Relaxed point defects in GeCuPS (Pca21)

Each is one defect in a periodic cell, named by the atoms that it adds and removes. Nearby atoms may have rearranged, and its site needn't be the most stable one. Unless it was free, the lattice is the bulk crystal's, which may come from another functional.

One interstitial Ge atom (Cu16Ge17P16S16, charge +1, atomic moments summing to 0.6 μB), loosely relaxed in r2SCAN+rVV10:
65
Lattice="-6.4495 -7.4567 6.1622 6.4495 -7.4567 6.1622 -6.4495 7.4567 6.1622" pbc="T T T"
S 0.503 -2.845 2.368
Ge -0.479 -0.966 3.001
P -3.746 1.086 5.333
P 2.71 -6.446 5.361
S -0.427 -4.622 5.416
S -3.712 -2.848 5.411
P -0.535 -1.034 5.352
Ge -5.997 -6.562 6.054
Ge 0.504 -6.522 6.1
Cu -6.004 -2.679 6.142
Ge -2.748 -0.89 6.078
Ge -5.953 1.006 6.076
Cu -2.506 -4.829 6.186
Cu 0.584 -2.721 6.245
Cu 3.755 -4.716 6.253
Cu -2.624 2.735 6.263
Cu -5.856 4.717 6.266
Ge -4.618 -4.301 7.292
P -2.697 -8.557 8.422
P 3.745 -8.512 8.447
P -5.909 -6.403 8.417
P 0.553 -6.426 8.44
P -2.721 -1.048 8.424
P -5.918 1.092 8.429
S 0.489 -10.285 8.516
S 3.733 -4.636 8.509
S 0.539 -2.797 8.494
S -6.043 -2.712 8.541
S -2.735 2.809 8.517
S -2.529 -4.731 8.597
Ge -0.489 -8.396 9.136
Ge -3.688 -6.616 9.204
Ge 2.761 -6.518 9.161
Ge -0.507 -0.958 9.152
Ge -7.029 -0.786 9.201
Ge -3.72 0.935 9.171
Cu 2.628 -10.254 9.276
Cu -3.806 -10.238 9.332
Cu -7.03 -4.71 9.339
Cu -3.805 -2.806 9.302
Cu -7.036 2.762 9.328
Cu -0.363 -4.665 9.398
P -0.564 -8.387 11.482
P -3.757 -6.422 11.535
P -0.532 -1.073 11.506
P -6.977 -1.014 11.537
P -10.21 0.967 11.481
S -0.57 -12.116 11.575
S -3.733 -10.294 11.592
S -6.951 -4.616 11.593
S -0.52 -4.584 11.627
S -10.187 -2.908 11.593
S -3.75 -2.849 11.581
Ge -2.77 -8.408 12.248
Ge -5.994 -6.508 12.234
Ge -9.206 -1.024 12.223
Ge -2.748 -0.977 12.244
Cu -2.664 -4.712 12.416
Cu -5.885 -2.742 12.412
P -2.762 -8.472 14.601
P -5.996 -6.413 14.583
S -2.725 -4.656 14.68
Ge -3.784 -6.509 15.289
Cu -3.782 -10.223 15.497
Cu -7.05 -4.69 15.479

P in place of one S atom (Cu16Ge16P17S15, charge -1), relaxed in r2SCAN+rVV10:
64
Lattice="-6.4495 -7.4567 6.1622 6.4495 -7.4567 6.1622 -6.4495 7.4567 6.1622" pbc="T T T"
S 0.493 -2.83 2.356
Ge -0.489 -0.948 2.992
P -3.748 -6.419 5.348
P 2.704 -6.423 5.347
S -0.497 -4.616 5.441
S -3.714 -2.834 5.41
P -0.51 -1.022 5.354
P -3.739 1.025 5.357
Ge -5.963 -6.493 6.083
Ge 0.482 -6.509 6.075
Ge -2.732 -0.963 6.079
Ge -5.954 0.946 6.098
Cu -2.652 -4.713 6.254
Cu 3.807 -4.718 6.255
Cu -5.867 -2.734 6.261
Cu 0.584 -2.734 6.253
Cu -2.644 2.74 6.251
Cu -5.87 4.72 6.253
P -2.725 -8.483 8.431
P 3.741 -8.476 8.43
P -5.951 -6.415 8.446
P 0.516 -6.422 8.432
P -2.704 -1.047 8.438
P -5.958 1.025 8.448
S 0.479 -10.264 8.522
S -2.706 -4.632 8.523
S 3.722 -4.625 8.526
P -5.894 -2.906 8.48
S 0.494 -2.814 8.521
S -2.745 2.823 8.52
Ge -6.896 -1.04 9.116
Ge -0.489 -0.923 9.147
Ge -3.739 0.936 9.147
Ge -0.514 -8.381 9.163
Ge -3.723 -6.497 9.151
Ge 2.728 -6.499 9.158
Cu -3.806 -10.198 9.334
Cu 2.641 -10.188 9.311
Cu -7.021 -4.665 9.314
Cu -0.564 -4.708 9.337
Cu -3.827 -2.735 9.332
Cu -7.028 2.75 9.34
P -0.508 -8.495 11.515
P -3.735 -6.426 11.511
P -6.968 -1.019 11.499
P -0.51 -1.024 11.51
S -0.503 -12.083 11.578
S -3.718 -10.285 11.6
S -6.947 -4.625 11.592
S -0.489 -4.629 11.602
S -10.17 -2.828 11.602
S -3.715 -2.829 11.605
Ge -5.954 -6.493 12.243
Ge -9.173 -0.943 12.232
Ge -2.731 -0.948 12.235
Ge -2.727 -8.407 12.257
Cu -2.64 -4.715 12.412
Cu -5.88 -2.735 12.412
P -2.708 -8.471 14.605
P -5.924 -6.394 14.597
S -2.725 -4.614 14.678
Ge -3.711 -6.497 15.312
Cu -3.801 -10.194 15.495
Cu -7.044 -4.699 15.481

P in place of one Cu atom (Cu15Ge16P17S16, charge +2), loosely relaxed in r2SCAN+rVV10:
64
Lattice="-6.4495 -7.4567 6.1622 6.4495 -7.4567 6.1622 -6.4495 7.4567 6.1622" pbc="T T T"
S 0.489 -2.824 2.366
Ge -0.496 -0.939 2.984
P -0.46 -1.012 5.34
P -3.7 1.125 5.333
P -3.771 -6.385 5.351
P 2.658 -6.429 5.373
S -3.585 -2.684 5.417
S -0.529 -4.634 5.455
Ge -5.979 -6.62 6.062
Ge 0.449 -6.525 6.095
Ge -2.621 -0.762 6.115
Ge -5.878 0.991 6.127
P -5.774 -2.907 6.194
Cu -2.576 2.816 6.229
Cu -2.679 -4.675 6.261
Cu 3.658 -4.692 6.308
Cu 0.562 -2.756 6.252
Cu -5.857 4.622 6.261
P -2.696 -8.496 8.444
P 3.738 -8.472 8.42
P -5.917 -6.431 8.41
S -5.977 -2.74 8.428
P -2.7 -0.997 8.443
P 0.512 -6.433 8.457
S -2.728 -4.616 8.518
S 3.723 -4.596 8.54
S 0.498 -2.857 8.513
P -5.914 1.096 8.466
S -2.759 2.863 8.484
Ge -0.451 -8.458 9.126
Ge -3.691 -6.511 9.15
Ge 2.743 -6.49 9.139
Ge -0.473 -0.979 9.163
Ge -6.998 -0.819 9.184
Ge -3.696 0.985 9.187
Cu -3.817 -10.187 9.328
Cu 2.638 -10.19 9.335
Cu -7.004 -4.702 9.28
Cu -0.585 -4.719 9.337
Cu -3.811 -2.738 9.284
Cu -7.039 2.776 9.361
S -0.768 -12.391 11.467
P -3.65 -6.432 11.507
S -6.896 -4.631 11.542
P -6.982 -1.058 11.526
P -0.517 -1.146 11.516
S -3.745 -10.284 11.589
P -0.471 -8.48 11.554
S -0.51 -4.67 11.599
S -10.179 -2.804 11.605
S -3.754 -2.819 11.555
Ge -5.881 -6.505 12.21
Ge -2.742 -0.953 12.22
Ge -9.197 -0.927 12.242
Ge -2.748 -8.448 12.288
Cu -2.662 -4.666 12.415
Cu -5.869 -2.758 12.416
P -2.742 -8.477 14.631
P -5.933 -6.452 14.565
S -2.725 -4.603 14.684
S -5.929 -2.889 14.684
Ge -3.733 -6.469 15.319
Cu -7.071 -4.75 15.405
Cu -3.825 -10.193 15.509

Cu in place of one S atom (Cu17Ge16P16S15, charge +1), relaxed in r2SCAN+rVV10:
64
Lattice="-6.4495 -7.4567 6.1622 6.4495 -7.4567 6.1622 -6.4495 7.4567 6.1622" pbc="T T T"
S 0.473 -2.803 2.366
Ge -0.524 -0.907 3.013
P -3.725 -6.425 5.341
P 2.691 -6.411 5.358
S -0.477 -4.621 5.432
P -0.512 -1.013 5.372
P -3.763 1.061 5.359
S -3.66 -2.834 5.473
Cu -5.826 -2.771 5.84
Ge -5.938 -6.492 6.074
Ge 0.473 -6.53 6.05
Ge -2.729 -0.903 6.083
Ge -5.971 0.991 6.102
Cu -2.597 -4.739 6.227
Cu 3.743 -4.688 6.264
Cu 0.574 -2.732 6.259
Cu -2.675 2.767 6.266
Cu -5.89 4.723 6.263
Cu -5.683 -3.206 8.327
P -2.731 -8.491 8.41
P 0.472 -6.382 8.413
P -5.918 -6.346 8.438
P -2.717 -0.975 8.44
S 0.485 -10.261 8.55
P 3.707 -8.462 8.453
S -2.797 -4.619 8.48
S 3.697 -4.597 8.525
S 0.483 -2.796 8.522
P -5.984 0.983 8.457
S -2.732 2.848 8.533
Ge -6.775 -1.213 9.034
Ge -0.519 -8.372 9.141
Ge -3.714 -6.528 9.188
Ge 2.689 -6.482 9.166
Ge -0.485 -0.914 9.18
Ge -3.762 0.994 9.163
Cu -3.827 -10.19 9.322
Cu -0.628 -4.657 9.298
Cu -7.023 2.746 9.325
Cu 2.633 -10.193 9.358
Cu -7.179 -4.868 9.451
Cu -3.497 -2.756 9.459
P -6.964 -1.053 11.45
P -0.548 -8.421 11.499
P -3.734 -6.415 11.542
P -0.52 -1.011 11.538
S -0.55 -12.079 11.642
S -3.739 -10.271 11.591
S -6.96 -4.599 11.643
S -0.51 -4.601 11.581
S -10.2 -2.825 11.596
S -3.745 -2.819 11.648
Ge -9.174 -0.961 12.207
Ge -2.75 -8.411 12.273
Ge -5.95 -6.49 12.262
Ge -2.745 -0.92 12.255
Cu -2.639 -4.704 12.427
Cu -5.9 -2.71 12.454
P -2.635 -8.505 14.61
P -5.904 -6.413 14.618
S -2.733 -4.604 14.691
Ge -3.659 -6.519 15.315
Cu -3.827 -10.157 15.489
Cu -7.032 -4.708 15.505

Cu in place of one S atom (Cu17Ge16P16S15, charge -1), loosely relaxed in r2SCAN+rVV10:
64
Lattice="-6.4495 -7.4567 6.1622 6.4495 -7.4567 6.1622 -6.4495 7.4567 6.1622" pbc="T T T"
Ge -0.207 -0.9 2.872
P -3.736 -6.407 5.325
P -0.571 -1.031 5.305
P 2.678 -6.432 5.375
S -0.476 -4.63 5.439
P -3.781 1.015 5.361
S -3.692 -2.839 5.487
Cu -5.868 -2.763 5.819
Ge 0.46 -6.538 6.067
Ge -5.957 -6.35 6.091
Ge -2.722 -0.926 6.119
Ge -5.978 0.969 6.125
Cu -2.6 -4.738 6.252
Cu 3.707 -4.677 6.254
Cu 0.524 -2.702 6.279
Cu -2.72 2.739 6.259
Cu -5.895 4.709 6.295
P -5.716 -5.573 8.248
Cu -5.731 -3.317 8.332
P -2.826 -8.444 8.422
P 0.512 -6.42 8.427
S 0.486 -10.217 8.539
P 3.848 -8.496 8.5
S -2.52 -4.597 8.522
S 3.609 -4.639 8.52
S 0.518 -2.755 8.547
P -2.733 -0.989 8.475
P -5.999 0.896 8.475
S -2.753 2.828 8.522
S -5.983 4.407 8.535
Ge -6.751 -1.299 9.026
Ge -0.58 -8.357 9.132
Ge -3.734 -6.375 9.123
Ge 2.724 -6.595 9.168
Ge -0.493 -0.903 9.238
Ge -3.776 0.974 9.179
Cu -3.857 -10.203 9.311
Cu -7.088 2.605 9.344
Cu 2.649 -10.178 9.363
Cu -0.434 -4.672 9.38
Cu -7.334 -4.949 9.547
Cu -3.465 -2.802 9.463
S -0.63 -12.038 11.496
P -0.579 -8.415 11.492
P -3.78 -6.409 11.502
P -6.989 -1.053 11.45
S -3.781 -10.258 11.59
S -0.517 -4.611 11.63
S -10.208 -2.826 11.598
P -0.49 -0.963 11.621
S -6.985 -4.624 11.705
S -3.743 -2.809 11.651
Ge -5.993 -6.562 12.239
Ge -9.203 -0.949 12.215
Ge -2.781 -8.395 12.253
Ge -2.732 -0.921 12.326
Cu -2.673 -4.717 12.424
Cu -5.907 -2.706 12.441
P -2.609 -8.512 14.591
P -5.896 -6.443 14.598
S -2.769 -4.62 14.688
Ge -3.66 -6.546 15.312
Cu -7.029 -4.705 15.384
Cu -3.796 -10.149 15.5

Cu in place of one S atom (Cu17Ge16P16S15, charge -3), loosely relaxed in r2SCAN+rVV10:
64
Lattice="-6.4495 -7.4567 6.1622 6.4495 -7.4567 6.1622 -6.4495 7.4567 6.1622" pbc="T T T"
Ge -0.17 -1.071 2.82
P -0.597 -0.998 5.279
P -3.743 -6.416 5.352
P 2.635 -6.392 5.378
S -0.523 -4.585 5.424
P -3.769 1.052 5.355
S -3.811 -2.782 5.459
Ge 0.37 -6.54 6.072
Ge -5.951 -6.347 6.116
Ge -2.754 -0.923 6.105
Ge -5.992 1.012 6.094
Cu -2.668 -4.665 6.209
Cu 3.757 -4.666 6.213
Cu 0.503 -2.671 6.249
Cu -5.962 -2.579 6.256
Cu -2.738 2.786 6.273
Cu -5.918 4.741 6.285
P -5.823 -5.871 8.389
Cu -5.469 -3.66 8.362
P -5.999 0.742 8.42
S 0.46 -10.162 8.521
P 3.846 -8.463 8.48
P -2.812 -8.442 8.477
P 0.494 -6.375 8.455
S -2.645 -4.568 8.495
S 3.638 -4.628 8.5
S 0.536 -2.74 8.525
P -2.709 -0.973 8.461
S -2.688 2.791 8.545
S -5.915 4.223 8.502
Ge -6.531 -1.584 8.557
Ge -0.592 -8.295 9.159
Ge 2.727 -6.564 9.178
Ge -3.748 -6.411 9.18
Ge -0.482 -0.893 9.232
Ge -3.791 0.96 9.179
Cu -3.831 -10.231 9.306
Cu 2.637 -10.144 9.326
Cu -0.516 -4.615 9.334
Cu -7.088 2.452 9.335
Cu -3.438 -2.745 9.524
Cu -7.34 -4.879 9.596
P -7.047 -0.95 11.277
P -0.599 -8.384 11.48
P -3.8 -6.396 11.533
S -0.539 -11.958 11.563
S -3.79 -10.254 11.583
S -0.563 -4.568 11.602
S -10.224 -2.783 11.588
P -0.517 -0.936 11.606
S -6.987 -4.576 11.748
S -3.773 -2.783 11.694
Ge -2.794 -8.387 12.271
Ge -6.023 -6.535 12.26
Ge -9.133 -0.936 12.253
Ge -2.764 -0.877 12.316
Cu -2.697 -4.7 12.445
Cu -5.987 -2.565 12.406
P -2.457 -8.583 14.564
P -5.839 -6.438 14.627
S -2.775 -4.636 14.713
Ge -3.57 -6.616 15.344
Cu -3.764 -10.136 15.47
Cu -6.955 -4.688 15.452

Cu in place of one P atom (Cu17Ge16P15S16, charge -2), loosely relaxed in r2SCAN+rVV10:
64
Lattice="-6.4495 -7.4567 6.1622 6.4495 -7.4567 6.1622 -6.4495 7.4567 6.1622" pbc="T T T"
S 0.445 -2.802 2.375
Ge -0.506 -0.822 3.005
P 2.722 -6.464 5.347
P -3.793 -6.412 5.344
P -3.724 1.005 5.325
S -0.469 -4.657 5.433
S -3.737 -2.854 5.437
P -0.563 -1.116 5.368
Ge 0.51 -6.536 6.073
Ge -2.738 -0.98 6.095
Ge -5.94 0.964 6.062
Ge -6.038 -6.377 6.191
Cu 3.81 -4.707 6.155
Cu -5.904 -2.773 6.216
Cu -2.622 2.719 6.204
Cu -2.629 -4.732 6.254
Cu 0.587 -2.78 6.272
Cu -5.869 4.746 6.264
P 3.701 -8.61 8.448
P 0.53 -6.45 8.433
S 3.735 -4.741 8.43
P -2.716 -1.021 8.441
P -5.924 1.024 8.432
P -2.788 -8.343 8.461
Cu -5.982 -6.377 8.452
S -2.54 -4.545 8.528
S -5.93 -2.884 8.499
S 0.6 -2.812 8.536
S -2.778 2.859 8.475
Ge -0.559 -8.398 9.141
Ge 2.737 -6.627 9.131
Ge -3.834 -6.277 9.138
Ge -6.909 -0.971 9.154
Ge -0.485 -0.973 9.177
Ge -3.704 0.963 9.154
Cu 2.559 -10.288 9.33
Cu -3.827 -10.133 9.291
Cu -3.769 -2.76 9.309
Cu -7.007 2.747 9.315
Cu -0.442 -4.702 9.36
Cu -7.269 -4.42 9.48
S -0.542 -12.022 11.425
P -0.492 -8.478 11.506
P -3.679 -6.441 11.523
P -6.983 -1.044 11.516
P -0.478 -0.97 11.503
S -3.726 -10.269 11.573
S -6.885 -4.694 11.639
S -0.481 -4.609 11.615
S -10.149 -2.829 11.615
S -3.717 -2.842 11.587
Ge -2.705 -8.404 12.235
Ge -5.903 -6.627 12.216
Ge -2.686 -0.983 12.252
Ge -9.217 -0.905 12.264
Cu -2.636 -4.711 12.429
Cu -5.862 -2.746 12.393
P -2.664 -8.523 14.591
P -5.913 -6.474 14.568
S -6.016 -2.823 14.643
S -2.727 -4.662 14.699
Ge -3.696 -6.551 15.346
Cu -7.065 -4.752 15.344
Cu -3.686 -10.271 15.506

Cu in place of one P atom (Cu17Ge16P15S16, charge -4), loosely relaxed in r2SCAN+rVV10:
64
Lattice="-6.4495 -7.4567 6.1622 6.4495 -7.4567 6.1622 -6.4495 7.4567 6.1622" pbc="T T T"
S 0.458 -2.58 2.376
Ge -0.326 -0.408 2.867
P -0.574 -1.032 5.279
P -3.77 1.023 5.317
P -3.894 -6.45 5.397
S -0.483 -4.647 5.436
S -3.702 -2.845 5.417
Ge 0.444 -6.585 6.065
Cu -5.906 -2.878 6.144
Ge -2.738 -0.945 6.074
Ge -5.967 1.02 6.122
Cu 3.724 -4.751 6.2
Cu 0.524 -2.717 6.24
Cu -2.663 2.742 6.192
Cu -2.602 -4.79 6.254
Cu -5.915 4.751 6.272
Ge -6.16 -6.429 6.402
Cu -4.64 -5.001 7.603
P 3.824 -8.515 8.434
P 0.515 -6.47 8.426
S -5.86 -3.326 8.393
P -2.793 -1.037 8.425
P -5.944 1.339 8.415
S 0.533 -10.274 8.512
P -2.74 -8.48 8.535
S 3.682 -4.722 8.479
S 0.582 -2.765 8.507
S -2.723 2.858 8.474
S -2.516 -4.69 8.591
Ge 2.708 -6.624 9.121
Ge -6.645 -0.967 9.072
Ge -3.768 1.005 9.11
Ge -0.524 -8.426 9.191
Ge -3.981 -6.583 9.205
Ge -0.56 -0.963 9.181
Cu -3.841 -10.225 9.34
Cu 2.695 -10.21 9.316
Cu -0.367 -4.675 9.349
Cu -3.756 -2.833 9.292
Cu -7.076 3.025 9.331
Cu -7.201 -4.776 9.417
S -0.631 -12.105 11.459
P -7.074 -1.03 11.479
P -0.55 -1.001 11.491
P -3.795 0.971 11.486
S -3.759 -10.285 11.626
P -0.484 -8.494 11.566
P -3.723 -6.485 11.57
S -6.91 -4.723 11.624
S -0.52 -4.581 11.589
S -3.793 -2.854 11.58
S -10.186 -2.803 11.624
Ge -2.744 -0.995 12.237
Ge -2.709 -8.435 12.319
Ge -5.942 -6.627 12.303
Ge -9.224 -0.897 12.339
Cu -2.682 -4.709 12.401
Cu -5.953 -2.724 12.401
P -2.534 -8.495 14.648
P -5.933 -6.474 14.626
S -2.757 -4.672 14.683
Ge -3.682 -6.598 15.372
Cu -7.025 -4.717 15.38
Cu -3.685 -10.201 15.51

Cu in place of one Ge atom (Cu17Ge15P16S16, charge -3), relaxed in r2SCAN+rVV10:
64
Lattice="-6.4495 -7.4567 6.1622 6.4495 -7.4567 6.1622 -6.4495 7.4567 6.1622" pbc="T T T"
S 0.492 -2.805 2.36
Ge -0.446 -0.865 2.986
P -0.527 -1.029 5.347
P -3.746 1.022 5.327
P -3.834 -6.424 5.381
P 2.736 -6.433 5.36
S -0.474 -4.632 5.42
S -3.728 -2.846 5.445
Ge 0.515 -6.519 6.048
Cu -5.949 -6.512 6.086
Ge -2.738 -0.964 6.07
Ge -5.965 0.959 6.058
Cu -2.628 -4.751 6.231
Cu 3.841 -4.716 6.225
Cu -5.914 -2.767 6.211
Cu 0.564 -2.738 6.25
Cu -2.672 2.741 6.236
Cu -5.886 4.729 6.247
P -5.934 -6.41 8.324
P -2.715 -8.467 8.406
P 3.773 -8.492 8.409
P 0.521 -6.421 8.414
P -2.709 -1.034 8.428
P -5.931 1.027 8.425
S 0.503 -10.276 8.511
S -2.728 -4.656 8.515
S 3.735 -4.631 8.513
S -5.959 -2.842 8.499
S 0.493 -2.82 8.513
S -2.742 2.826 8.502
Ge -0.505 -8.401 9.138
Ge 2.747 -6.519 9.12
Ge -6.936 -0.965 9.149
Ge -3.805 -6.515 9.158
Ge -3.71 0.946 9.163
Cu -3.795 -10.186 9.326
Cu 2.666 -10.191 9.331
Cu -0.572 -4.714 9.327
Cu -3.8 -2.757 9.316
Ge -0.513 -0.962 9.251
Cu -7.023 2.753 9.312
Cu -7 -4.746 9.361
P -0.505 -8.482 11.502
P -3.732 -6.429 11.519
P -6.964 -1.042 11.503
S -0.515 -12.056 11.583
S -3.742 -10.271 11.599
S -6.952 -4.643 11.631
S -0.493 -4.611 11.596
S -10.168 -2.813 11.6
S -3.749 -2.844 11.591
P -0.465 -0.943 11.551
Ge -2.726 -8.405 12.234
Ge -2.65 -0.987 12.188
Ge -9.207 -0.873 12.191
Ge -5.947 -6.526 12.282
Cu -2.648 -4.708 12.402
Cu -5.879 -2.741 12.414
P -2.707 -8.48 14.59
P -5.93 -6.444 14.628
S -2.731 -4.636 14.67
Ge -3.701 -6.513 15.407
Cu -3.794 -10.203 15.489
Cu -7.033 -4.713 15.507

Cu in place of one Ge atom (Cu17Ge15P16S16, charge -2, atomic moments summing to 0.8 μB), relaxed in r2SCAN+rVV10:
64
Lattice="-6.4495 -7.4567 6.1622 6.4495 -7.4567 6.1622 -6.4495 7.4567 6.1622" pbc="T T T"
S 0.495 -2.808 2.363
Ge -0.446 -0.871 2.99
P -0.52 -1.04 5.35
P -3.741 1.026 5.331
P -3.852 -6.407 5.385
P 2.747 -6.444 5.356
S -0.485 -4.642 5.417
S -3.73 -2.843 5.445
Cu -5.981 -6.506 6.082
Ge 0.518 -6.522 6.057
Ge -2.735 -0.961 6.075
Ge -5.964 0.964 6.06
Cu -2.628 -4.743 6.229
Cu 3.861 -4.712 6.229
Cu -5.905 -2.767 6.207
Cu 0.577 -2.759 6.233
Cu -2.668 2.753 6.229
Cu -5.884 4.718 6.247
P -5.936 -6.414 8.333
P -2.718 -8.465 8.418
P 3.773 -8.499 8.415
P 0.524 -6.418 8.419
P -2.707 -1.037 8.432
P -5.929 1.033 8.426
S 0.501 -10.274 8.512
S -2.728 -4.652 8.517
S 3.744 -4.636 8.511
S -5.963 -2.837 8.499
S 0.501 -2.829 8.5
S -2.736 2.829 8.497
Ge -0.502 -8.397 9.141
Ge 2.752 -6.524 9.126
Ge -3.801 -6.508 9.161
Ge -6.935 -0.957 9.155
Ge -0.504 -0.972 9.241
Ge -3.707 0.945 9.158
Cu -3.798 -10.195 9.325
Cu 2.661 -10.198 9.331
Cu -0.573 -4.711 9.326
Cu -3.807 -2.759 9.311
Cu -7.028 2.757 9.308
Cu -6.996 -4.74 9.363
P -0.506 -8.477 11.506
P -3.737 -6.429 11.522
P -6.977 -1.031 11.513
P -0.459 -0.958 11.543
S -0.493 -12.048 11.568
S -3.719 -10.29 11.596
S -6.947 -4.642 11.631
S -0.498 -4.61 11.596
S -10.171 -2.811 11.594
S -3.761 -2.837 11.587
Ge -2.727 -8.401 12.24
Ge -2.646 -0.998 12.199
Ge -9.227 -0.874 12.207
Ge -5.953 -6.528 12.279
Cu -2.656 -4.699 12.393
Cu -5.888 -2.738 12.414
P -2.709 -8.475 14.599
P -5.936 -6.444 14.628
S -2.731 -4.634 14.667
Ge -3.708 -6.505 15.401
Cu -3.79 -10.209 15.482
Cu -7.049 -4.71 15.504

Ge in place of one S atom (Cu16Ge17P16S15, charge -2), loosely relaxed in r2SCAN+rVV10:
64
Lattice="-6.4495 -7.4567 6.1622 6.4495 -7.4567 6.1622 -6.4495 7.4567 6.1622" pbc="T T T"
S 0.51 -2.811 2.35
Ge -0.496 -0.949 3.002
P -3.76 -6.412 5.345
P 2.683 -6.443 5.342
S -0.501 -4.594 5.442
S -3.671 -2.857 5.356
P -0.522 -1.019 5.364
P -3.738 1.011 5.364
Ge -5.968 -6.509 6.085
Ge 0.459 -6.503 6.089
Cu -5.834 -2.817 6.081
Ge -2.744 -0.981 6.098
Ge -5.951 0.936 6.124
Cu 3.78 -4.735 6.249
Cu -2.643 2.742 6.238
Cu -2.643 -4.722 6.257
Cu 0.586 -2.725 6.255
Cu -5.869 4.722 6.25
P -2.732 -8.5 8.427
P 3.736 -8.433 8.435
P 0.506 -6.413 8.445
Ge -5.78 -2.985 8.41
S 0.453 -10.227 8.534
P -5.958 -6.426 8.451
S -2.674 -4.673 8.529
S 3.749 -4.597 8.518
S 0.498 -2.79 8.521
P -2.723 -1.097 8.452
P -5.986 1.068 8.464
S -2.775 2.799 8.511
Ge -6.875 -1.048 9.082
Ge -0.491 -0.885 9.129
Ge -3.77 0.903 9.145
Ge -0.547 -8.338 9.197
Ge -3.73 -6.522 9.155
Ge 2.716 -6.46 9.163
Cu -3.801 -10.212 9.338
Cu 2.641 -10.172 9.258
Cu -7.061 -4.741 9.358
Cu -0.539 -4.682 9.356
Cu -3.693 -2.792 9.445
Cu -7.03 2.811 9.351
S -0.54 -12.124 11.546
P -3.73 -6.441 11.511
P -6.979 -0.995 11.463
P -0.511 -1.032 11.494
S -3.717 -10.284 11.602
P -0.504 -8.522 11.552
S -6.938 -4.604 11.59
S -0.48 -4.634 11.614
S -10.174 -2.836 11.593
S -3.713 -2.831 11.676
Ge -9.173 -0.945 12.223
Ge -2.719 -0.935 12.247
Ge -2.73 -8.41 12.297
Ge -5.953 -6.483 12.25
Cu -2.628 -4.735 12.409
Cu -5.909 -2.696 12.428
P -2.722 -8.431 14.634
P -5.92 -6.337 14.594
S -2.71 -4.599 14.665
Ge -3.736 -6.46 15.314
Cu -3.797 -10.183 15.486
Cu -7.086 -4.666 15.452

Ge in place of one S atom (Cu16Ge17P16S15, charge -1, atomic moments summing to 0.6 μB), relaxed in r2SCAN+rVV10:
64
Lattice="-6.4495 -7.4567 6.1622 6.4495 -7.4567 6.1622 -6.4495 7.4567 6.1622" pbc="T T T"
S 0.497 -2.825 2.351
Ge -0.498 -0.962 3.003
P -3.756 -6.414 5.349
P 2.69 -6.416 5.349
S -0.502 -4.595 5.44
S -3.668 -2.852 5.358
P -0.519 -1.023 5.363
P -3.744 1.022 5.366
Ge -5.969 -6.5 6.075
Ge 0.467 -6.491 6.083
Cu -5.822 -2.795 6.093
Ge -2.745 -0.971 6.08
Ge -5.96 0.946 6.115
Cu -2.641 -4.72 6.252
Cu 3.79 -4.714 6.258
Cu 0.585 -2.729 6.254
Cu -2.655 2.743 6.252
Cu -5.873 4.723 6.251
P -2.721 -8.499 8.43
P 3.737 -8.447 8.432
P -5.948 -6.442 8.443
P 0.537 -6.396 8.436
Ge -5.775 -2.997 8.397
P -2.74 -1.066 8.442
S 0.455 -10.233 8.523
S -2.671 -4.69 8.513
S 3.765 -4.577 8.526
S 0.495 -2.804 8.518
P -5.984 1.07 8.462
S -2.766 2.813 8.519
Ge -6.897 -1.027 9.086
Ge -0.504 -0.921 9.144
Ge -0.523 -8.337 9.18
Ge -3.727 -6.534 9.163
Ge 2.752 -6.462 9.164
Ge -3.77 0.933 9.152
Cu -3.81 -10.203 9.336
Cu 2.628 -10.167 9.266
Cu -0.543 -4.69 9.347
Cu -7.052 2.796 9.348
Cu -7.045 -4.773 9.389
Cu -3.64 -2.827 9.44
P -0.5 -8.509 11.532
P -3.733 -6.435 11.518
P -6.991 -0.979 11.481
P -0.52 -1.029 11.503
S -0.531 -12.104 11.55
S -3.722 -10.28 11.601
S -6.945 -4.614 11.619
S -0.49 -4.627 11.607
S -10.177 -2.83 11.598
S -3.727 -2.827 11.665
Ge -9.183 -0.942 12.233
Ge -2.735 -0.927 12.241
Ge -2.722 -8.412 12.277
Ge -5.955 -6.497 12.252
Cu -2.633 -4.727 12.414
Cu -5.914 -2.687 12.415
P -2.716 -8.453 14.621
P -5.946 -6.38 14.601
S -2.742 -4.605 14.673
Ge -3.731 -6.485 15.317
Cu -3.809 -10.181 15.493
Cu -7.07 -4.674 15.452

Ge in place of one Cu atom (Cu15Ge17P16S16, charge +3), loosely relaxed in r2SCAN+rVV10:
64
Lattice="-6.4495 -7.4567 6.1622 6.4495 -7.4567 6.1622 -6.4495 7.4567 6.1622" pbc="T T T"
S 0.494 -2.834 2.356
Ge -0.502 -0.967 2.991
P -3.722 -6.423 5.342
P -3.716 1.082 5.329
P 2.723 -6.426 5.361
S -0.51 -4.611 5.43
S -3.728 -2.827 5.411
P -0.518 -1.044 5.351
Ge -5.897 -6.567 6.115
Ge 0.493 -6.484 6.069
Ge -2.706 -0.846 6.111
Ge -5.897 1.036 6.105
Ge -5.85 -2.806 6.223
Cu -2.635 -4.722 6.258
Cu 3.78 -4.691 6.266
Cu 0.565 -2.747 6.261
Cu -2.613 2.768 6.257
Cu -5.865 4.725 6.253
P -2.709 -8.506 8.424
P 3.734 -8.501 8.434
P -5.927 -6.437 8.447
P 0.523 -6.41 8.428
P -2.712 -1.029 8.442
P -5.911 1.075 8.447
S -2.724 -4.634 8.513
S 3.724 -4.618 8.521
S -5.961 -2.818 8.503
S 0.498 -2.845 8.521
S -2.727 2.843 8.52
Ge -0.468 -8.424 9.053
Ge 2.746 -6.509 9.133
Ge -3.698 -6.517 9.155
Ge -0.481 -0.967 9.157
Ge -6.996 -0.841 9.16
Ge -3.692 0.963 9.173
Cu -3.814 -10.203 9.324
Cu 2.634 -10.239 9.299
Cu -7.038 -4.733 9.326
Cu -0.585 -4.719 9.336
Cu -3.79 -2.764 9.315
Cu -7.032 2.759 9.335
P -0.557 -8.4 11.475
P -3.727 -6.432 11.514
P -6.943 -1.032 11.501
P -0.522 -1.024 11.516
S -0.526 -12.066 11.568
S -3.751 -10.307 11.583
S -6.935 -4.623 11.578
S -0.511 -4.614 11.598
S -10.175 -2.839 11.61
S -3.721 -2.846 11.571
Ge -5.956 -6.503 12.238
Ge -9.176 -0.966 12.226
Ge -2.745 -0.969 12.24
Ge -2.815 -8.441 12.271
Cu -2.651 -4.715 12.417
Cu -5.855 -2.75 12.38
P -2.745 -8.511 14.615
P -5.952 -6.43 14.603
S -5.931 -2.851 14.645
S -2.721 -4.638 14.682
Ge -3.733 -6.502 15.311
Cu -7.039 -4.672 15.449
Cu -3.821 -10.221 15.515
